Relaxed structures from a DFT study of Ni on Al's site in Al2O3 (R-3c)

They can include metastable forms and reference structures, such as a clean host or a free molecule. Learned potentials proposed many of the starting structures, and made any amorphous part.

A periodic cell (Al75NiO114, net moment 1 μB), relaxed in DD-r2SCAN (32.2% exact exchange):
190
Lattice="4.7188 10.8976 -4.2966 7.0782 -9.5354 -4.2966 -11.797 -1.3622 -4.2966" pbc="T T T"
O -0.726 -1.475 -11.806
O 1.635 0.11 -11.813
O -0.913 1.362 -11.814
Al -0.001 0 -10.977
Al 0.001 -2.724 -10.499
Al -2.358 1.363 -10.504
Al 2.358 1.362 -10.509
O -1.636 -5.339 -9.669
O -3.806 -4.087 -9.668
O 0.914 -4.086 -9.664
O -1.637 -2.835 -9.665
O 3.084 -2.833 -9.662
O -3.996 -1.251 -9.665
O 0.724 -1.25 -9.661
O 5.44 -1.253 -9.666
O -1.445 0.003 -9.662
O 3.273 0 -9.669
O -3.993 1.253 -9.666
O 0.723 1.253 -9.666
O 5.443 1.252 -9.674
O -1.634 2.834 -9.666
O 3.081 2.835 -9.673
O -3.802 4.086 -9.667
O 0.913 4.089 -9.672
O -1.636 5.339 -9.667
Al -4.719 -5.45 -8.834
Al 0 -5.448 -8.831
Al -2.358 -1.361 -8.829
Al 2.361 -1.359 -8.83
Al 7.078 -1.364 -8.83
Al -4.716 2.726 -8.831
Al 0.003 2.728 -8.834
Al 4.721 2.727 -8.843
Al -2.362 6.809 -8.83
Al -4.719 -8.175 -8.358
Al -2.361 -4.085 -8.356
Al 2.359 -4.085 -8.354
Al -4.715 0.005 -8.356
Al 0.003 0.002 -8.351
Al 4.723 0.001 -8.36
Al 9.438 -0.002 -8.353
Al -2.359 4.087 -8.356
Al 2.364 4.092 -8.361
Al -4.726 8.169 -8.352
O -0.915 -9.536 -7.523
O -3.083 -8.283 -7.523
O -5.442 -6.7 -7.522
O -0.724 -6.701 -7.522
O -3.275 -5.448 -7.523
O 1.446 -5.448 -7.52
O -5.443 -4.194 -7.52
O -0.724 -4.197 -7.521
O 3.995 -4.195 -7.517
O -3.084 -2.612 -7.519
O 1.635 -2.61 -7.517
O 6.353 -2.614 -7.517
O -5.637 -1.355 -7.516
O -0.913 -1.361 -7.518
O 3.802 -1.352 -7.508
O 8.522 -1.363 -7.517
O -3.08 -0.108 -7.516
O 1.641 -0.1 -7.51
O 6.357 -0.11 -7.519
O -5.441 1.474 -7.519
O -0.714 1.473 -7.506
O 4.006 1.473 -7.534
O 8.716 1.471 -7.517
O -3.27 2.724 -7.518
O 1.441 2.729 -7.529
O 6.172 2.724 -7.524
O -5.44 3.976 -7.518
O -0.723 3.98 -7.519
O 4.011 3.988 -7.545
O 8.717 3.976 -7.519
O -7.8 5.556 -7.516
O -3.083 5.558 -7.517
O 1.636 5.558 -7.521
O -5.633 6.808 -7.509
O -0.916 6.811 -7.518
O -3.085 8.062 -7.518
Al -7.077 -6.81 -6.684
Al -2.361 -6.81 -6.687
Al 2.36 -6.811 -6.686
Al -4.719 -2.722 -6.682
Al -0.005 -2.726 -6.681
Al 4.717 -2.722 -6.679
Al 9.437 -2.726 -6.683
Al -7.081 1.371 -6.684
Al -2.356 1.362 -6.678
Al 2.377 1.389 -6.7
Al 7.081 1.361 -6.683
Al -4.719 5.447 -6.68
Al 0 5.453 -6.683
Al 4.72 5.452 -6.687
Al -2.361 9.535 -6.686
Al 2.359 -9.535 -6.21
Al -4.72 -5.447 -6.21
Al 0 -5.449 -6.209
Al 4.72 -5.449 -6.207
Al -7.088 -1.37 -6.198
Al -2.358 -1.36 -6.204
Al 2.345 -1.365 -6.208
Al 7.077 -1.362 -6.206
Al -9.434 2.726 -6.21
Al -4.717 2.724 -6.207
Al -0.003 2.74 -6.21
Al 4.739 2.736 -6.225
Al -2.36 6.81 -6.206
Al 2.359 6.811 -6.207
Al 7.078 6.808 -6.207
O 3.099 2.676 -5.456
O 3.084 -8.063 -5.373
O 0.918 -6.812 -5.379
O 5.632 -6.812 -5.37
O -1.639 -5.557 -5.377
O 3.084 -5.557 -5.372
O 7.802 -5.561 -5.376
O -8.715 -3.979 -5.37
O -3.998 -3.976 -5.372
O 0.722 -3.978 -5.372
O 5.44 -3.973 -5.371
O -6.167 -2.726 -5.37
O -1.449 -2.728 -5.374
O 3.269 -2.719 -5.368
O -8.721 -1.475 -5.37
O -3.997 -1.472 -5.372
O 0.718 -1.475 -5.37
O 5.439 -1.466 -5.368
O -6.36 0.109 -5.376
O -1.63 0.11 -5.366
O 3.089 0.125 -5.366
O -8.525 1.363 -5.375
O -3.804 1.362 -5.371
O 0.924 1.361 -5.357
O 5.635 1.366 -5.374
O -6.356 2.615 -5.373
O -1.633 2.615 -5.369
O -3.995 4.197 -5.37
O 0.723 4.199 -5.373
O 5.451 4.202 -5.376
O -1.446 5.449 -5.369
O 3.277 5.455 -5.373
O 0.722 6.7 -5.37
O 5.443 6.7 -5.369
O 3.077 8.279 -5.363
O 0.91 9.535 -5.37
Al 4.72 -8.176 -4.534
Al -2.362 -4.086 -4.535
Al 2.358 -4.087 -4.533
Al -9.441 -0.001 -4.541
Al -4.721 0 -4.536
Al 0.003 -0.015 -4.501
Al 4.727 0.009 -4.523
Al -2.359 4.087 -4.532
Al 2.369 4.081 -4.549
Al 4.714 8.166 -4.526
Al 2.363 -6.81 -4.062
Al -4.721 -2.725 -4.059
Al -0.004 -2.728 -4.055
Al 4.717 -2.72 -4.056
Al -7.081 1.362 -4.061
Al -2.359 1.359 -4.057
Ni 2.359 1.36 -4.115
Al 0.001 5.446 -4.057
Al 4.721 5.449 -4.063
O 1.64 -5.342 -3.224
O -0.917 -4.088 -3.224
O 3.807 -4.086 -3.223
O -3.089 -2.839 -3.221
O 1.633 -2.848 -3.219
O -5.445 -1.253 -3.226
O -0.752 -1.273 -3.22
O 3.992 -1.248 -3.221
O 1.385 -0.078 -3.192
O -3.278 -0.001 -3.222
O -0.729 1.247 -3.22
O -5.443 1.252 -3.227
O 4.002 1.26 -3.231
O -3.082 2.835 -3.224
O 1.634 2.844 -3.234
O -0.913 4.084 -3.221
O 3.807 4.086 -3.23
O 1.638 5.335 -3.224
Al -2.369 -1.367 -2.383
Al 2.349 -1.371 -2.384
Al -0.002 2.711 -2.387
Al 0.002 -0.018 -1.901
O 0.907 -1.377 -1.05
O -1.638 -0.114 -1.07
O 0.72 1.47 -1.075

A periodic cell (Al75NiO114, charge -1, net moment 2 μB), relaxed in DD-r2SCAN (32.2% exact exchange):
190
Lattice="4.7188 10.8976 -4.2966 7.0782 -9.5354 -4.2966 -11.797 -1.3622 -4.2966" pbc="T T T"
O -0.728 -1.474 -11.81
O 1.634 0.11 -11.817
O -0.915 1.364 -11.817
Al -0.001 0 -10.98
Al 0.001 -2.725 -10.502
Al -2.359 1.363 -10.504
Al 2.358 1.362 -10.511
O -1.639 -5.337 -9.664
O -3.807 -4.078 -9.659
O 0.911 -4.09 -9.666
O -1.635 -2.833 -9.666
O 3.078 -2.837 -9.672
O -3.99 -1.251 -9.67
O 0.722 -1.254 -9.671
O 5.441 -1.251 -9.671
O -1.446 -0.002 -9.671
O 3.273 -0.001 -9.676
O -3.991 1.254 -9.667
O 0.721 1.251 -9.676
O 5.442 1.252 -9.671
O -1.637 2.838 -9.672
O 3.081 2.835 -9.676
O -3.806 4.087 -9.667
O 0.911 4.087 -9.671
O -1.639 5.341 -9.666
Al -0.003 -5.453 -8.832
Al -4.724 -5.442 -8.824
Al -2.358 -1.361 -8.827
Al 2.359 -1.36 -8.833
Al 7.074 -1.362 -8.828
Al -4.718 2.722 -8.83
Al 0.001 2.722 -8.833
Al 4.715 2.723 -8.833
Al -2.363 6.814 -8.832
Al -4.717 -8.168 -8.359
Al -2.358 -4.088 -8.355
Al 2.357 -4.087 -8.357
Al -4.723 -0.007 -8.351
Al 0.004 0.003 -8.353
Al 4.712 0.002 -8.353
Al 9.436 0.002 -8.355
Al -2.36 4.087 -8.357
Al 2.359 4.08 -8.353
Al -4.726 8.172 -8.359
O -0.915 -9.537 -7.52
O -3.082 -8.283 -7.52
O -5.446 -6.701 -7.512
O -0.722 -6.702 -7.52
O 1.446 -5.45 -7.52
O -3.273 -5.445 -7.513
O -5.443 -4.201 -7.515
O -0.722 -4.198 -7.519
O 3.99 -4.197 -7.519
O -3.073 -2.617 -7.515
O 1.633 -2.62 -7.523
O 6.354 -2.612 -7.519
O -5.597 -1.386 -7.521
O -0.912 -1.362 -7.52
O 3.809 -1.38 -7.544
O 8.52 -1.353 -7.515
O -3.081 -0.112 -7.519
O 1.639 -0.115 -7.535
O 6.352 -0.109 -7.52
O -5.427 1.478 -7.516
O -0.742 1.477 -7.544
O 3.997 1.478 -7.535
O 8.713 1.474 -7.519
O -3.271 2.728 -7.519
O 1.439 2.723 -7.535
O 6.169 2.724 -7.522
O -5.443 3.977 -7.52
O -0.727 3.981 -7.523
O 4.008 3.989 -7.544
O 8.714 3.977 -7.52
O -7.799 5.56 -7.515
O -3.085 5.558 -7.52
O 1.635 5.556 -7.52
O -5.632 6.807 -7.512
O -0.917 6.809 -7.52
O -3.085 8.062 -7.52
Al -7.081 -6.81 -6.683
Al -2.36 -6.812 -6.683
Al 2.36 -6.811 -6.683
Al -4.711 -2.73 -6.682
Al 0 -2.725 -6.679
Al 4.717 -2.723 -6.683
Al 9.436 -2.714 -6.682
Al -7.075 1.36 -6.686
Al -2.358 1.361 -6.683
Al 7.077 1.363 -6.679
Al -4.72 5.446 -6.683
Al -0.002 5.447 -6.679
Al 4.716 5.447 -6.683
Al -2.361 9.535 -6.683
Al 2.358 1.362 -6.638
Al 2.357 -9.534 -6.206
Al -4.721 -5.451 -6.206
Al -0.001 -5.451 -6.208
Al 4.718 -5.446 -6.208
Al -7.066 -1.352 -6.212
Al -2.355 -1.361 -6.202
Al 2.36 -1.366 -6.216
Al 7.073 -1.359 -6.202
Al -9.454 2.73 -6.212
Al -4.717 2.722 -6.208
Al -0.005 2.724 -6.216
Al 4.72 2.727 -6.216
Al -2.362 6.811 -6.208
Al 2.357 6.805 -6.202
Al 7.074 6.809 -6.208
O 3.084 -8.063 -5.369
O 0.916 -6.814 -5.375
O 5.628 -6.808 -5.37
O -1.639 -5.559 -5.374
O 3.081 -5.56 -5.371
O -8.717 -3.982 -5.37
O -3.997 -3.98 -5.369
O 0.72 -3.983 -5.37
O 5.439 -3.975 -5.369
O -6.163 -2.725 -5.368
O -1.449 -2.732 -5.374
O 3.27 -2.733 -5.376
O -8.716 -1.477 -5.371
O -3.989 -1.476 -5.362
O 0.719 -1.484 -5.375
O 5.441 -1.473 -5.369
O -1.638 0.109 -5.369
O 3.123 0.069 -5.44
O 0.856 1.346 -5.44
O -8.521 1.364 -5.371
O -3.803 1.362 -5.369
O 5.642 1.365 -5.375
O -6.352 2.615 -5.37
O -1.644 2.62 -5.376
O 3.096 2.671 -5.44
O -3.998 4.197 -5.371
O 0.713 4.204 -5.375
O 5.449 4.199 -5.376
O 3.272 5.449 -5.369
O -1.452 5.453 -5.37
O 0.717 6.706 -5.374
O 5.44 6.698 -5.369
O 3.074 8.278 -5.362
O 0.91 9.536 -5.369
O 7.79 -5.544 -5.344
O -6.338 0.111 -5.344
Al 4.722 -8.173 -4.535
Al -2.36 -4.09 -4.531
Al 2.356 -4.088 -4.533
Al -9.438 0 -4.55
Al -4.712 -0.001 -4.528
Al 0.025 0.01 -4.53
Al 4.696 0.017 -4.53
Al -2.36 4.088 -4.533
Al 2.355 4.059 -4.53
Al 4.713 8.166 -4.528
Al 2.359 -6.813 -4.06
Al -4.722 -2.726 -4.058
Al -0.005 -2.718 -4.055
Al 4.715 -2.717 -4.061
Al -7.075 1.357 -4.063
Al -2.353 1.36 -4.061
Al 0.007 5.449 -4.055
Al 4.712 5.442 -4.061
Ni 2.358 1.362 -4.035
O 1.638 -5.344 -3.222
O -0.917 -4.088 -3.222
O 3.805 -4.088 -3.223
O 1.633 -2.851 -3.219
O -3.091 -2.842 -3.219
O -5.44 -1.256 -3.216
O -0.762 -1.273 -3.224
O 3.993 -1.259 -3.222
O 1.368 -0.097 -3.185
O -3.277 0.002 -3.219
O 4.117 1.233 -3.185
O -5.441 1.254 -3.216
O -0.728 1.256 -3.222
O -3.085 2.833 -3.223
O 1.59 2.949 -3.185
O -0.928 4.097 -3.219
O 3.81 4.088 -3.222
O 1.637 5.382 -3.224
Al -2.369 -1.368 -2.385
Al 2.354 -1.366 -2.389
Al -0.002 2.729 -2.389
Al 0.002 -0.017 -1.915
O -1.639 -0.113 -1.071
O 0.718 1.474 -1.074
O 0.904 -1.379 -1.047

A periodic cell (Al75NiO114, charge +1), relaxed in r2SCAN:
190
Lattice="4.7594 10.9914 -4.332 7.1392 -9.6175 -4.332 -11.8986 -1.3739 -4.332" pbc="T T T"
O -0.728 -1.485 -11.917
O 1.65 0.112 -11.917
O -0.921 1.373 -11.913
Al -0.001 -0.001 -11.075
Al -0.002 -2.749 -10.589
Al -2.38 1.374 -10.586
Al 2.379 1.374 -10.593
O -1.647 -5.381 -9.744
O -3.838 -4.125 -9.749
O 0.922 -4.12 -9.747
O -1.652 -2.859 -9.747
O 3.11 -2.857 -9.743
O -4.034 -1.264 -9.743
O 0.727 -1.262 -9.749
O 5.486 -1.264 -9.742
O -1.459 0.002 -9.742
O 3.3 0.001 -9.745
O -4.032 1.262 -9.745
O 0.73 1.263 -9.745
O 5.488 1.26 -9.749
O -1.65 2.856 -9.743
O 3.108 2.858 -9.745
O -3.837 4.121 -9.745
O 0.923 4.123 -9.749
O -1.65 5.382 -9.747
Al -4.759 -5.497 -8.908
Al 0.003 -5.492 -8.902
Al -2.381 -1.376 -8.906
Al 2.376 -1.374 -8.917
Al 7.14 -1.374 -8.906
Al -4.758 2.75 -8.903
Al 4.761 2.745 -8.917
Al 0.001 2.751 -8.917
Al -2.379 6.864 -8.902
Al -4.761 -8.245 -8.418
Al -2.382 -4.12 -8.42
Al 2.379 -4.124 -8.422
Al -4.752 0.009 -8.421
Al -0.008 -0.004 -8.428
Al 4.766 -0.005 -8.428
Al 9.518 -0.003 -8.42
Al -2.382 4.122 -8.422
Al 2.38 4.13 -8.428
Al -4.758 8.243 -8.418
O -0.923 -9.618 -7.585
O -3.109 -8.355 -7.585
O -5.488 -6.758 -7.585
O -0.731 -6.759 -7.581
O -3.302 -5.497 -7.585
O 1.457 -5.496 -7.579
O -5.489 -4.23 -7.581
O -0.733 -4.235 -7.579
O 4.029 -4.231 -7.579
O -3.113 -2.635 -7.581
O 1.645 -2.637 -7.581
O 6.406 -2.636 -7.579
O -5.694 -1.359 -7.574
O -0.924 -1.375 -7.58
O 3.83 -1.359 -7.559
O 8.597 -1.378 -7.581
O -3.107 -0.109 -7.578
O 1.646 -0.114 -7.582
O 6.411 -0.113 -7.58
O -5.493 1.486 -7.58
O -0.713 1.484 -7.56
O 4.035 1.482 -7.582
O 8.792 1.483 -7.579
O -3.299 2.747 -7.579
O 6.22 2.743 -7.581
O 1.457 2.753 -7.582
O -5.489 4.01 -7.58
O -0.727 4.015 -7.581
O 4.021 3.997 -7.559
O 8.79 4.009 -7.579
O -7.872 5.605 -7.581
O -3.109 5.608 -7.579
O 1.65 5.609 -7.58
O -5.683 6.87 -7.585
O -0.922 6.873 -7.579
O -3.109 8.133 -7.581
Al 2.379 1.374 -6.808
Al -7.139 -6.87 -6.74
Al -2.381 -6.87 -6.743
Al 2.379 -6.871 -6.74
Al -0.012 -2.753 -6.741
Al -4.758 -2.749 -6.736
Al 4.759 -2.748 -6.735
Al 9.519 -2.746 -6.736
Al -7.141 1.392 -6.735
Al -2.38 1.374 -6.735
Al 7.149 1.367 -6.741
Al -4.761 5.496 -6.74
Al 0.001 5.508 -6.741
Al 4.759 5.496 -6.735
Al -2.38 9.618 -6.743
Al 2.381 -9.619 -6.257
Al -4.76 -5.494 -6.257
Al 0 -5.496 -6.254
Al 4.756 -5.495 -6.254
Al -2.382 -1.374 -6.257
Al 2.355 -1.404 -6.269
Al 7.14 -1.376 -6.257
Al -4.758 2.75 -6.254
Al 4.797 2.742 -6.269
Al -0.014 2.783 -6.27
Al -2.381 6.869 -6.254
Al 2.38 6.871 -6.257
Al 7.14 6.866 -6.254
Al -7.139 -1.392 -6.233
Al -9.505 2.757 -6.233
O 3.106 -8.133 -5.415
O 0.918 -6.87 -5.411
O 5.681 -6.872 -5.415
O -1.649 -5.608 -5.41
O 3.107 -5.608 -5.413
O 7.874 -5.615 -5.427
O -8.789 -4.009 -5.415
O -4.03 -4.01 -5.415
O 0.729 -4.009 -5.413
O 5.487 -4.01 -5.414
O -6.216 -2.753 -5.412
O -1.458 -2.745 -5.411
O 3.298 -2.743 -5.412
O -8.791 -1.483 -5.423
O -4.034 -1.484 -5.417
O 0.726 -1.484 -5.416
O 5.486 -1.482 -5.412
O -6.421 0.11 -5.427
O -1.648 0.111 -5.412
O 3.116 0.13 -5.42
O -8.6 1.372 -5.423
O -3.837 1.374 -5.414
O 0.934 1.357 -5.42
O 5.68 1.371 -5.416
O -6.413 2.637 -5.415
O -1.645 2.637 -5.412
O 3.088 2.634 -5.42
O -4.031 4.234 -5.414
O 0.731 4.234 -5.416
O 5.485 4.228 -5.412
O -1.458 5.495 -5.414
O 3.299 5.493 -5.412
O 0.731 6.756 -5.411
O 5.488 6.757 -5.414
O 3.111 8.357 -5.417
O 0.921 9.616 -5.415
Al 4.754 -8.242 -4.57
Al -2.381 -4.12 -4.574
Al 2.38 -4.125 -4.571
Al -9.519 0 -4.577
Al -4.762 0 -4.576
Al -0.016 -0.02 -4.559
Al 4.784 -0.004 -4.559
Al -2.383 4.122 -4.571
Al 2.37 4.145 -4.559
Al 4.76 8.245 -4.576
Ni 2.379 1.374 -4.192
Al 2.381 -6.869 -4.09
Al 0.003 -2.759 -4.089
Al 4.761 -2.752 -4.087
Al -4.757 -2.747 -4.088
Al -7.14 1.376 -4.086
Al -2.384 1.374 -4.087
Al -0.012 5.498 -4.089
Al 4.761 5.499 -4.087
O -5.49 -1.262 -3.253
O 4.034 -1.256 -3.251
O 1.472 -0.002 -3.284
O -5.489 1.261 -3.253
O -0.725 1.255 -3.251
O 4.024 1.276 -3.283
O 1.641 2.847 -3.283
O 3.829 4.122 -3.251
O 1.648 -5.387 -3.247
O -0.921 -4.125 -3.247
O 3.837 -4.122 -3.248
O -3.106 -2.857 -3.249
O 1.653 -2.857 -3.248
O -0.711 -1.26 -3.243
O -3.299 -0.002 -3.249
O -3.109 2.859 -3.248
O -0.921 4.118 -3.248
O 1.643 5.366 -3.243
Al -2.382 -1.375 -2.405
Al 2.396 -1.382 -2.403
Al -0.016 2.737 -2.403
Al -0.016 0.008 -1.901
O 0.925 -1.365 -1.095
O -1.657 -0.11 -1.08
O 0.731 1.484 -1.091

A periodic cell (Al75NiO114, net moment 1 μB), relaxed in r2SCAN:
190
Lattice="4.7594 10.9914 -4.332 7.1392 -9.6175 -4.332 -11.8986 -1.3739 -4.332" pbc="T T T"
O -0.731 -1.485 -11.907
O 1.649 0.113 -11.913
O -0.921 1.375 -11.911
Al 0 0.001 -11.071
Al 0.001 -2.748 -10.586
Al -2.379 1.375 -10.587
Al 2.379 1.375 -10.593
O 5.49 -1.262 -9.75
O 3.302 0 -9.753
O 5.491 1.262 -9.756
O 3.108 2.859 -9.75
O -1.653 -5.382 -9.745
O -3.839 -4.117 -9.742
O 0.921 -4.123 -9.746
O -1.651 -2.857 -9.745
O 3.108 -2.86 -9.748
O -4.031 -1.261 -9.744
O 0.729 -1.262 -9.746
O -1.457 0.004 -9.741
O -4.029 1.264 -9.745
O 0.729 1.263 -9.746
O -1.648 2.856 -9.74
O -3.835 4.121 -9.746
O 0.922 4.122 -9.745
O -1.651 5.384 -9.744
Al -4.763 -5.491 -8.902
Al -0.002 -5.495 -8.906
Al -2.38 -1.372 -8.903
Al 2.381 -1.373 -8.912
Al 7.14 -1.374 -8.905
Al -4.758 2.749 -8.905
Al 0.005 2.748 -8.906
Al 4.762 2.746 -8.916
Al -2.382 6.867 -8.904
Al -4.76 -8.239 -8.422
Al -2.382 -4.12 -8.421
Al 2.378 -4.123 -8.423
Al -4.761 0.004 -8.422
Al 0.003 -0.002 -8.421
Al 4.763 -0.004 -8.43
Al 9.52 0.001 -8.42
Al -2.378 4.121 -8.421
Al 2.383 4.122 -8.422
Al -4.764 8.242 -8.421
O -0.923 -9.617 -7.586
O -3.109 -8.354 -7.581
O -5.491 -6.757 -7.575
O -0.731 -6.758 -7.582
O -3.303 -5.492 -7.577
O 1.457 -5.496 -7.582
O -5.492 -4.23 -7.58
O -0.731 -4.233 -7.581
O 4.027 -4.233 -7.581
O -3.112 -2.634 -7.58
O 1.647 -2.638 -7.583
O 6.409 -2.635 -7.581
O -5.694 -1.366 -7.58
O -0.922 -1.374 -7.58
O 3.838 -1.38 -7.592
O 8.596 -1.369 -7.578
O -3.108 -0.109 -7.577
O 1.651 -0.109 -7.583
O 6.411 -0.111 -7.582
O -5.492 1.486 -7.581
O -0.714 1.482 -7.56
O 4.043 1.487 -7.6
O 8.792 1.486 -7.579
O -3.298 2.746 -7.578
O 1.459 2.744 -7.58
O 6.225 2.747 -7.585
O -5.487 4.01 -7.581
O -0.727 4.012 -7.579
O 4.039 4.014 -7.592
O 8.791 4.011 -7.579
O -7.867 5.608 -7.578
O -3.109 5.606 -7.58
O 1.651 5.605 -7.581
O -5.681 6.868 -7.576
O -0.924 6.87 -7.582
O -3.111 8.132 -7.583
Al 2.407 1.374 -6.752
Al -7.139 -6.869 -6.738
Al -2.381 -6.868 -6.74
Al 2.38 -6.871 -6.743
Al -0.005 -2.75 -6.738
Al -4.762 -2.745 -6.74
Al 4.759 -2.748 -6.741
Al 9.519 -2.741 -6.738
Al -7.149 1.389 -6.74
Al -2.376 1.374 -6.733
Al 7.143 1.372 -6.74
Al -4.76 5.494 -6.739
Al 0 5.502 -6.738
Al 4.759 5.496 -6.74
Al -2.38 9.618 -6.745
Al 2.381 -9.618 -6.26
Al -4.76 -5.495 -6.254
Al -0.001 -5.497 -6.257
Al 4.759 -5.495 -6.255
Al -7.148 -1.386 -6.251
Al -2.378 -1.372 -6.253
Al 2.372 -1.389 -6.268
Al 7.138 -1.374 -6.255
Al -4.759 2.747 -6.256
Al -9.53 2.755 -6.254
Al 0.002 2.768 -6.257
Al 4.781 2.754 -6.27
Al -2.38 6.869 -6.256
Al 2.38 6.867 -6.253
Al 7.138 6.866 -6.256
O 3.145 0.088 -5.475
O 3.12 2.677 -5.473
O 3.11 -8.133 -5.417
O 0.924 -6.872 -5.42
O 5.679 -6.869 -5.413
O -1.652 -5.607 -5.416
O 3.109 -5.608 -5.415
O 7.862 -5.599 -5.402
O -8.79 -4.013 -5.415
O -4.033 -4.009 -5.414
O 0.727 -4.014 -5.415
O 5.486 -4.009 -5.414
O -6.22 -2.75 -5.416
O -1.461 -2.751 -5.416
O 3.299 -2.752 -5.417
O -8.795 -1.487 -5.418
O -4.033 -1.484 -5.417
O 0.727 -1.49 -5.416
O 5.489 -1.486 -5.415
O -6.418 0.11 -5.425
O -1.641 0.11 -5.409
O -8.6 1.377 -5.42
O -3.835 1.373 -5.415
O 0.941 1.365 -5.393
O 5.683 1.376 -5.419
O -6.411 2.638 -5.416
O -1.643 2.637 -5.412
O -4.03 4.231 -5.415
O 0.729 4.239 -5.415
O 5.495 4.236 -5.419
O -1.459 5.497 -5.415
O 3.302 5.496 -5.414
O 0.727 6.761 -5.417
O 5.489 6.757 -5.413
O 3.105 8.352 -5.41
O 0.92 9.618 -5.416
Al 4.76 -8.243 -4.573
Al -2.382 -4.123 -4.573
Al 2.379 -4.125 -4.573
Al -9.521 0.002 -4.582
Al -4.763 0 -4.578
Al 4.753 0.002 -4.582
Al -2.379 4.123 -4.571
Al 2.38 4.116 -4.566
Al 4.756 8.239 -4.569
Al 0.006 -0.019 -4.541
Al 2.383 -6.87 -4.093
Al -0.002 -2.755 -4.088
Al -4.76 -2.749 -4.091
Al 4.756 -2.747 -4.092
Al -7.143 1.375 -4.093
Al -2.376 1.371 -4.086
Ni 2.378 1.374 -4.145
Al 0.001 5.497 -4.086
Al 4.759 5.497 -4.092
O -5.49 -1.263 -3.255
O 4.025 -1.26 -3.253
O -5.49 1.262 -3.255
O 4.029 1.269 -3.267
O 3.838 4.127 -3.253
O 1.652 -5.388 -3.249
O -0.924 -4.125 -3.248
O 3.838 -4.122 -3.248
O -3.112 -2.862 -3.248
O 1.648 -2.871 -3.247
O -0.744 -1.278 -3.245
O 1.416 -0.064 -3.23
O -3.303 -0.002 -3.249
O -0.73 1.26 -3.245
O -3.109 2.857 -3.25
O 1.624 2.929 -3.236
O -0.928 4.126 -3.246
O 1.649 5.406 -3.248
Al -2.385 -1.378 -2.405
Al 2.377 -1.383 -2.408
Al -0.003 2.747 -2.408
Al 0.002 -0.005 -1.912
O 0.917 -1.382 -1.068
O -1.652 -0.113 -1.079
O 0.728 1.488 -1.084
